Relaxed structures: amorphous Zr50Ti30Ba20 oxide

A learned potential made each cell by melting and quenching, and DFT then relaxed it at 0 K.

A cell of the glass, with its volume free (Ba7O65Ti11Zr18), relaxed in r2SCAN+rVV10:
101
Lattice="11.1963 0 0 0 11.1963 0 0 0 11.1963" pbc="T T T"
O 10.22 2.306 0.019
O 6.06 6.106 0.249
O 8.368 4.505 0.281
Ba 0.698 5.985 0.723
Ba 2.451 1.344 0.847
O 9.524 8.364 1.05
O 6.226 9.529 1.032
O 7.961 1.776 1.176
Zr 0.055 9.478 1.316
Ti 7.044 5.126 1.409
Ti 8.116 9.445 1.42
Ti 9.384 3.094 1.585
O 9.26 10.852 1.634
O 5.113 0.87 1.767
O 2.212 3.69 1.84
O 5.592 3.871 1.768
Zr 3.724 4.846 1.945
O 10.277 4.665 2.15
O 3.129 6.772 2.115
O 3.518 9.577 2.147
O 0.769 11.124 2.253
Zr 6.481 2.082 2.533
O 7.63 6.331 2.66
O 0.907 8.06 2.667
O 10.422 2.114 2.789
O 7.997 3.745 2.846
Zr 5.404 10.151 2.794
O 7.526 9.157 3.279
Ti 10.731 0.503 3.528
Zr 3.088 8.195 3.515
Ti 9.291 5.312 3.601
O 9.965 6.97 3.742
O 5.172 8.18 3.652
O 10.185 9.776 3.839
O 6.735 0.351 3.889
O 3.252 4.845 4.009
Ti 11.164 8.286 4.257
Ba 1.326 3.304 4.389
O 5.582 5.608 4.436
Zr 6.827 7.244 4.396
O 5.757 2.625 4.46
O 4.241 10.608 4.495
O 1.7 9.207 4.736
O 10.342 4.478 4.872
Zr 8.285 10.303 4.894
O 0.692 0.753 4.959
O 9.349 0.829 4.991
O 7.975 5.399 5.196
Ti 6.379 4.164 5.313
Zr 5.345 0.833 5.597
Ti 3.768 5.383 5.627
O 3.38 1.489 5.653
O 3.297 7.207 5.668
O 8.221 8.26 5.734
Zr 2.448 10.862 5.691
O 11.14 7.643 6.032
O 6.782 10.445 6.333
O 5.867 7.663 6.36
O 7.619 3.176 6.452
O 2.401 4.614 6.502
O 5.137 4.308 6.596
Zr 9.315 4.294 6.577
O 9.66 10.061 6.602
Zr 10.585 0.715 6.806
Ti 9.744 8.205 7.048
O 3.761 10.146 6.999
O 10.932 2.802 7.064
Ti 6.863 8.84 7.316
Zr 4.011 8.17 7.41
O 1.152 11.065 7.438
O 5.64 1.493 7.48
O 9.533 6.047 7.588
Ba 3.204 2.583 7.928
Ba 1.134 6.231 8.006
Zr 6.853 2.888 8.44
O 8.308 8.397 8.442
O 4.106 6.359 8.464
O 8.938 3.529 8.598
O 2.377 8.394 8.618
O 10.807 8.65 8.564
O 5.591 8.925 8.61
O 10.009 0.913 8.788
O 6.941 5.047 8.928
Zr 10.954 2.78 9.294
Zr 1.343 9.943 9.337
O 5.119 3.246 9.551
Zr 8.87 5.349 9.578
O 7.496 1.462 9.694
O 1.538 2.263 9.75
O 10.941 4.756 9.737
Zr 5.036 5.229 9.807
Ti 9.501 8.742 9.954
Ba 5.515 11.134 10.022
O 2.882 10.761 10.179
O 9.673 7.015 10.313
O 8.133 9.955 10.615
O 10.703 10.335 10.591
Zr 9.03 0.661 10.749
O 3.467 5.321 11.104
O 1.237 8.615 11.148
Ba 3.898 8.161 11.186

A cell of the glass, with its volume free (Ba7O65Ti11Zr18), relaxed in r2SCAN+rVV10:
101
Lattice="11.2112 0 0 0 11.2112 0 0 0 11.2112" pbc="T T T"
O 7.587 9.806 0.058
O 3.02 2.143 0.333
O 5.122 4.456 0.293
Zr 11.09 7.641 0.472
O 4.258 10.914 0.513
O 9.787 6.029 0.905
Ba 7.119 7.433 0.875
O 2.859 8.172 0.967
O 1.771 10.51 0.963
Zr 1.266 2.777 1.152
Ti 11.157 10.962 1.198
Zr 6.637 3.789 1.507
O 10.409 3.376 1.645
O 10.646 9.238 1.683
Ti 3.513 9.797 1.682
O 9.564 0.539 1.946
Ba 3.466 5.905 1.994
O 0.78 6.706 1.98
Ba 6.676 0.166 2.112
O 5.192 8.916 2.22
O 5.34 2.659 2.457
O 1.743 4.099 2.537
O 0.785 1.145 2.61
O 8.054 2.663 2.72
O 6.629 5.392 2.706
Zr 10.971 5.261 2.936
Ti 9.68 2.055 2.973
O 3.312 10.517 3.339
O 7.226 7.968 3.744
O 9.344 6.029 3.838
Ti 5.281 8.351 3.978
O 10.902 3.309 4.082
O 3.774 7.406 4.146
Zr 1.966 0.434 4.242
O 3.168 2.195 4.196
Ba 10.095 8.706 4.265
Zr 5.033 2.958 4.361
O 3.837 4.715 4.358
O 0.932 5.604 4.534
Zr 7.464 6.035 4.515
O 5.927 1.059 4.554
Zr 1.906 3.861 4.674
O 9.459 1.309 4.896
O 0.766 10.331 4.999
O 6.487 4.238 5.316
O 5.397 9.682 5.255
O 5.833 7.037 5.48
Ti 10.689 2.421 5.713
O 8.387 9.991 5.715
O 1.256 2 5.837
Ti 5.194 0.261 5.948
Zr 3.942 6.149 5.914
O 3.34 0.259 6.281
O 8.306 7.128 6.387
O 2.667 4.088 6.546
Zr 6.945 8.708 6.451
O 4.933 2.386 6.601
O 10.444 4.096 6.577
O 2.565 7.094 6.81
Zr 8.566 0.4 6.884
O 7.857 2.47 7.206
Ti 6.299 3.836 7.175
Ba 1.693 9.487 7.226
O 6.512 11.045 7.158
O 10.193 1.764 7.411
Zr 2.977 2.159 7.452
O 5.165 5.281 7.547
O 7.864 4.859 7.612
O 5.321 8.12 7.793
Ti 9.275 3.638 7.858
O 10.009 10.554 8.037
O 7.821 8.772 8.337
Ba 1.363 5.395 8.441
Zr 8.49 6.707 8.482
O 1.45 0.924 8.629
O 6.174 3.101 9.037
O 3.087 3.493 8.994
Ti 5.192 6.814 9.015
O 9.881 5.228 9.057
Zr 10.719 0.925 9.244
O 4.007 1.145 9.186
O 8.214 0.599 9.297
O 3.431 6.406 9.529
Ba 5.607 10.326 9.535
O 9.616 2.718 9.612
O 6.923 6.371 9.597
O 2.878 9.705 9.578
Zr 8.881 9.703 9.823
Ti 7.526 2.267 9.965
O 9.498 7.774 10.12
O 1.14 7.554 10.158
Zr 4.459 2.967 10.292
Ti 2.996 8.028 10.374
Zr 2.517 0.362 10.478
O 4.981 7.997 10.491
O 10.628 10.442 10.58
O 0.765 4.131 10.916
Zr 9.982 4.374 10.996
O 0.527 1.261 11.09
O 6.339 1.784 11.209
O 7.995 3.755 11.158

A cell of the glass, with its volume free (Ba7O63Ti10Zr18), relaxed in r2SCAN+rVV10:
98
Lattice="11.1121 0 0 0 11.1121 0 0 0 11.1121" pbc="T T T"
O 11.068 6.153 0.114
O 3.571 9.507 0.158
O 2.821 1.502 0.347
Ti 7.367 10.951 0.329
Zr 2.107 10.686 0.865
Ba 8.524 6.026 0.976
Zr 1.624 6.783 1.231
O 6.045 7.203 1.209
O 1.021 8.791 1.171
Zr 9.801 1.601 1.253
O 1.695 4.592 1.327
O 5.268 2.391 1.373
Zr 3.342 3.26 1.378
Ti 10.263 9.322 1.396
O 6.118 10.261 1.374
O 10.243 3.7 1.527
O 0.171 0.091 1.583
O 7.788 1.542 1.618
Zr 4.831 8.693 1.559
O 8.92 10.446 2.097
O 3.284 7.339 2.198
O 9.721 7.908 2.429
O 1.693 2.401 2.806
O 2.361 10.806 2.897
Zr 6.428 2.168 3.021
O 0.591 6.307 3.085
O 3.895 3.9 3.179
O 7.088 4.109 3.15
Zr 0.455 4.247 3.16
O 10.209 1.568 3.343
Ti 0.816 0.595 3.487
Ba 5.168 6.038 3.604
O 4.799 9.029 3.567
O 6.905 0.21 3.826
Zr 8.889 0.052 4.014
O 4.704 1.496 4.067
Zr 9.888 7.019 4.21
O 9.892 4.865 4.348
O 10.939 10.341 4.308
Ba 2.133 8.537 4.435
Zr 2.977 2.668 4.565
Zr 5.179 10.616 4.629
O 8.039 2.25 4.782
O 1.556 4.125 4.809
O 7.914 6.538 4.806
O 8.767 9.013 4.83
Zr 7.88 4.395 4.994
O 1.505 1.233 5.142
O 3.588 6.809 5.491
O 5.935 4.228 5.72
O 10.923 7.679 5.738
O 3.555 10.632 5.831
Ti 7.381 8.136 5.996
O 6.3 9.595 6.006
O 9.136 0.244 6.188
Zr 10.182 9.495 6.403
Ti 8.142 1.784 6.623
O 3.353 2.573 6.57
Ti 2.135 0.285 6.716
O 1.073 9.951 6.728
O 6.216 6.939 6.801
O 8.571 3.676 6.867
O 6.394 1.553 6.96
Ba 0.314 4.088 7
Ti 4.409 6.752 7.017
Zr 5.134 3.255 7.291
O 8.524 8.424 7.368
O 0.852 1.519 7.994
O 4.208 5.114 8.036
O 1.63 6.018 8.182
O 4.073 8.027 8.215
O 3.019 0.086 8.337
Ba 5.419 10.487 8.392
O 8.893 1.819 8.491
O 10.181 9.816 8.516
O 6.521 3.908 8.739
Ti 8.426 3.579 8.998
O 4.396 2.281 9.11
Ba 1.671 8.589 9.083
O 9.982 4.449 9.245
Zr 10.485 0.6 9.271
Ti 2.757 5.298 9.277
Zr 2.401 1.647 9.442
Ti 8.7 8.553 9.405
O 8.212 6.885 9.636
O 1.806 3.722 9.652
Ba 5.742 6.545 9.869
O 7.28 9.487 10.024
O 1.159 11.029 10.146
O 6.435 0.912 10.347
Zr 5.843 2.845 10.538
O 2.759 6.572 10.577
O 10.94 2.144 10.663
O 9.208 0.273 10.831
O 7.852 3.536 10.75
Zr 0.131 4.21 10.863
O 9.753 8.681 10.944
O 4.337 4.271 10.985

A cell of the glass, with its volume free (Ba7O65Ti11Zr18), relaxed in r2SCAN+rVV10:
101
Lattice="11.1923 0 0 0 11.1923 0 0 0 11.1923" pbc="T T T"
O 8.666 10.013 0.104
O 7.942 4.297 0.335
Ba 3.579 6.639 0.445
Zr 6.748 8.733 0.367
O 9.451 1.916 0.628
O 4.438 3.848 0.683
O 2.505 10.265 0.708
Zr 2.348 3.191 0.816
O 4.786 9.277 0.916
O 8.485 7.524 1.008
O 11.071 8.996 0.998
O 6.008 6.899 1.056
O 1.439 4.933 1.439
O 4.748 0.877 1.575
O 1.508 1.598 1.647
Zr 0.753 10.999 1.642
Zr 7.534 5.807 1.768
O 7.234 1.47 1.882
O 9.495 5.073 2.022
Zr 5.361 2.736 2.184
Zr 8.837 3.005 2.218
Zr 9.395 8.875 2.259
O 7.271 9.655 2.278
Ti 3.469 9.647 2.353
O 6.976 3.958 2.716
O 3.305 3.219 2.815
O 10.794 3.197 2.815
O 3.217 7.999 2.789
O 10.12 10.8 2.758
Zr 0.096 5.249 3.049
O 10.515 7.256 3.195
O 1.928 10.402 3.209
Zr 6.332 0.061 3.315
O 4.562 5.505 3.605
O 4.658 10.212 3.727
O 7.647 6.421 3.77
O 5.497 1.879 4.009
Ti 3.102 4.664 3.991
O 8.911 2.12 4.146
O 1.696 5.968 4.217
Ba 5.551 7.786 4.292
O 9.077 8.989 4.37
Ti 10.718 2.698 4.647
Ba 2.792 1.272 4.677
O 1.181 3.676 4.738
O 0.117 1.064 4.756
O 10.153 5.139 4.819
Ba 1.328 8.439 4.762
Zr 9.483 11.069 4.758
Zr 9.193 7.026 4.945
O 7.407 10.983 4.924
Ba 6.688 3.869 5.336
O 3.829 3.743 5.491
O 10.868 10.077 6.033
Zr 0.582 5.104 6.303
O 10.771 7.108 6.382
O 10.39 3.277 6.472
O 9.225 0.713 6.771
O 2.523 6.07 6.808
O 8.126 6.98 6.779
O 2.886 8.937 6.846
O 5.065 5.646 7.01
O 5.563 8.114 6.992
Ti 3.608 4.443 7.113
O 1.78 3.74 7.412
Ti 3.876 7.389 7.396
O 2.412 0.727 7.471
O 7.714 3.05 7.617
Ti 10.59 10.801 7.62
Ti 9.406 2.38 7.687
Ba 6.883 10.375 7.865
Ti 9.736 6.744 8.003
O 10.8 5.33 8.099
Ti 2.483 10.228 8.088
O 4.142 2.99 8.174
Zr 6.493 6.69 8.35
O 11.167 1.391 8.435
O 9.375 9.786 8.467
Zr 2.037 2.363 8.804
O 0.779 9.911 8.773
O 8.262 5.74 8.962
O 4.176 7.158 9.075
O 3.871 10.251 9.179
O 9.655 3.337 9.364
O 8.673 1.09 9.466
O 5.793 4.859 9.468
O 10.402 7.526 9.53
Zr 7.626 3.822 9.615
O 6.859 8.179 9.581
Ti 4.658 3.449 9.993
O 2.859 4.168 10.021
Ti 10.49 1.731 10.27
Zr 10.399 9.399 10.293
O 3.338 1.716 10.412
O 6.253 2.352 10.352
O 0.791 2.815 10.502
O 6.219 10.705 10.567
Ba 10.658 5.287 10.758
O 11.153 0.108 10.852
Zr 4.19 11.073 11.027
Zr 7.705 0.716 11.158

A cell of the glass, with its volume free (Ba8O66Ti11Zr18), relaxed in r2SCAN+rVV10:
103
Lattice="11.3651 0 0 0 11.3651 0 0 0 11.3651" pbc="T T T"
Ti 9.164 5.272 0.246
O 3.379 1.863 0.322
Ba 6.05 1.994 0.469
O 0.918 1.101 0.699
Ti 7.941 9.83 0.67
O 6.525 8.531 0.836
O 8.605 3.739 0.858
O 0.867 3.837 0.911
Zr 2.854 11.288 0.884
Ti 3.442 6.378 1.096
Ti 4.744 8.971 1.079
O 1.528 6.644 1.243
Zr 11.066 7.749 1.268
O 1.277 9.975 1.3
O 9.095 8.724 1.398
O 4.884 10.765 1.481
O 9.695 6.157 1.824
O 10.438 11.036 2.039
O 4.028 5.25 2.245
O 7.641 10.787 2.199
Ba 10.051 2.264 2.257
O 3.935 7.96 2.322
Ba 7.005 6.176 2.67
O 2.746 0.227 2.837
Ba 2.542 2.95 2.958
O 11.136 8.515 3.115
O 5.488 2.877 3.154
Zr 0.844 10.747 3.195
Zr 9.216 9.776 3.263
O 0.539 1.293 3.845
Ba 5.712 0.216 3.968
O 8.414 8.004 4.021
O 8.425 4.32 4.261
O 0.504 3.89 4.438
Ba 10.461 6.045 4.529
O 10.575 10.448 4.637
Ti 5.418 3.661 4.751
Ba 3.241 7.295 4.868
O 1.782 9.819 4.879
O 7.964 10.398 4.87
O 5.841 5.457 5.04
O 9.272 1.812 5.082
O 3.735 3.368 5.339
Zr 11.315 2.341 5.472
O 4.396 9.894 5.592
O 6.636 2.651 5.734
Ti 8.382 3.43 5.731
Ti 8.166 8.401 5.817
O 0.663 7.594 5.98
Ti 0.27 9.28 5.973
O 2.426 1.034 6.218
O 8.398 6.69 6.232
Ti 2.86 10.674 6.238
Zr 9.124 11.321 6.244
O 6.356 8.276 6.258
O 11.05 0.414 6.622
O 9.827 9.124 6.554
O 9.966 3.842 6.676
O 5.918 0.494 6.752
Zr 6.339 6.281 6.958
O 4.34 6.703 7.065
Zr 2.939 2.888 7.255
Zr 5.671 9.983 7.333
O 0.708 2.609 7.383
O 1.423 9.903 7.442
O 7.332 4.334 7.465
O 7.814 10.121 7.538
O 2.492 4.751 7.747
O 8.619 1.419 7.835
Zr 6.443 2.071 7.946
O 3.745 10.652 7.936
O 4.699 2.956 8.079
Zr 0.762 0.499 8.322
Zr 10.542 3.356 8.634
O 7.603 6.923 8.632
Zr 3.522 5.996 8.804
Ba 10.167 7.723 8.817
O 2.368 1.774 8.996
O 5.101 8.764 9.012
O 5.589 5.732 9.115
O 2.26 7.539 9.103
O 10.429 10.748 9.077
Ti 7.362 4.831 9.307
Zr 2.902 9.385 9.285
Zr 8.366 11.142 9.286
O 6.52 0.6 9.44
O 9.264 4.656 9.588
O 0.676 4.183 9.694
O 11.12 1.736 9.773
O 6.841 3.237 9.807
O 1.577 10.828 10.039
Zr 6.421 7.637 10.144
O 7.782 9.284 10.14
Zr 1.638 2.455 10.744
O 2.888 5.246 10.836
O 10.837 6.226 10.972
O 10.967 8.887 10.993
O 7.531 6.002 11.12
Ti 1.039 5.279 11.234
O 3.507 9.56 11.183
O 4.661 7.194 11.283
Zr 11.1 10.858 11.268
O 8.947 11.345 11.253

A cell of the glass, with its volume free (Ba7O65Ti11Zr18), relaxed in r2SCAN+rVV10:
101
Lattice="11.2792 0 0 0 11.2792 0 0 0 11.2792" pbc="T T T"
Ba 9.015 2.13 0.346
O 7.581 7.242 0.641
O 10.939 0.323 0.739
Ti 7.443 5.19 0.726
O 3.605 4.183 0.88
Zr 5.627 7.822 1.087
O 10.813 9.142 1.057
O 3.834 10.797 1.223
O 3.773 7.052 1.516
Zr 9.491 7.614 1.504
O 7.287 3.752 1.777
O 7.127 0.156 1.897
O 5.909 5.899 1.89
O 0.043 4.54 1.954
Ba 5.204 1.786 2.094
Ba 0.936 2.176 2.212
Ti 4.009 5.329 2.223
Ti 10.237 10.729 2.211
O 8.658 5.782 2.537
Ba 1.952 8.712 2.496
O 8.835 9.302 2.594
O 9.583 1.182 2.737
O 6.028 8.738 2.831
O 10.877 7.215 3.026
Ti 7.251 10.302 3.15
O 0.257 10.57 3.344
O 3.107 2.344 3.36
O 5.065 4.27 3.501
O 2.698 5.323 3.527
Zr 10.533 5.255 3.513
Zr 6.946 5.066 3.689
O 10.438 3.267 4.357
O 5.89 10.61 4.505
Zr 8.982 1.814 4.567
O 3.533 7.925 4.554
O 8.347 11.036 4.555
Ti 3.648 3.393 4.676
O 7.544 3.449 4.717
O 6.343 6.589 4.949
Zr 5.423 8.545 4.899
Ba 10.11 9.054 5.109
O 0.615 5.13 5.308
Zr 2.471 6.369 5.338
O 4.964 2.41 5.437
O 9.107 5.987 5.427
O 10.562 1.188 5.828
O 2.249 2.807 5.831
O 3.851 5.001 5.943
O 7.381 8.756 5.857
Zr 0.327 3.009 6.111
O 0.817 7.523 6.051
O 7.88 1.511 6.279
Zr 7.044 10.854 6.321
O 4.979 9.691 6.605
Zr 6.471 2.928 6.686
Zr 7.709 6.886 6.739
Zr 10.673 5.962 6.835
Ba 3.307 0.64 6.988
O 0.795 10.173 6.964
O 6.786 4.977 7.272
O 3.066 7.007 7.25
O 9.557 7.791 7.329
O 9.139 10.649 7.253
Ti 10.893 0.157 7.415
O 5.82 1.037 7.427
O 10.691 4.076 7.468
Zr 4.614 5.633 7.739
O 0.788 1.636 7.842
O 5.892 7.323 7.906
Zr 1.503 8.306 7.853
O 4.92 3.563 8.211
O 6.904 10.162 8.398
O 8.801 5.956 8.532
O 0.364 6.54 8.575
Zr 5.061 9.092 8.578
O 3.042 9.327 8.632
O 7.514 2.818 8.748
Ti 8.699 10.386 9.105
Ti 7.666 4.57 9.207
O 10.491 0.036 9.295
O 0.086 8.814 9.26
Zr 6.242 1.017 9.411
Ti 9.99 7.427 9.351
O 3.706 5.587 9.501
O 4.622 11.106 9.533
Ti 1.184 1.85 9.696
O 2.615 2.899 9.69
O 8.91 8.848 9.973
O 7.93 0.31 10.239
Zr 4.359 3.797 10.206
O 1.917 0.261 10.374
O 6.281 5.031 10.396
O 4.954 8.794 10.704
O 5.544 2.231 10.813
O 0.164 2.779 10.76
O 8.676 4.543 10.78
Ba 1.126 5.227 10.843
Zr 0.383 10.135 10.763
Ti 3.48 10.279 10.905
O 10.283 6.804 11.047
O 2.066 9.123 11.272
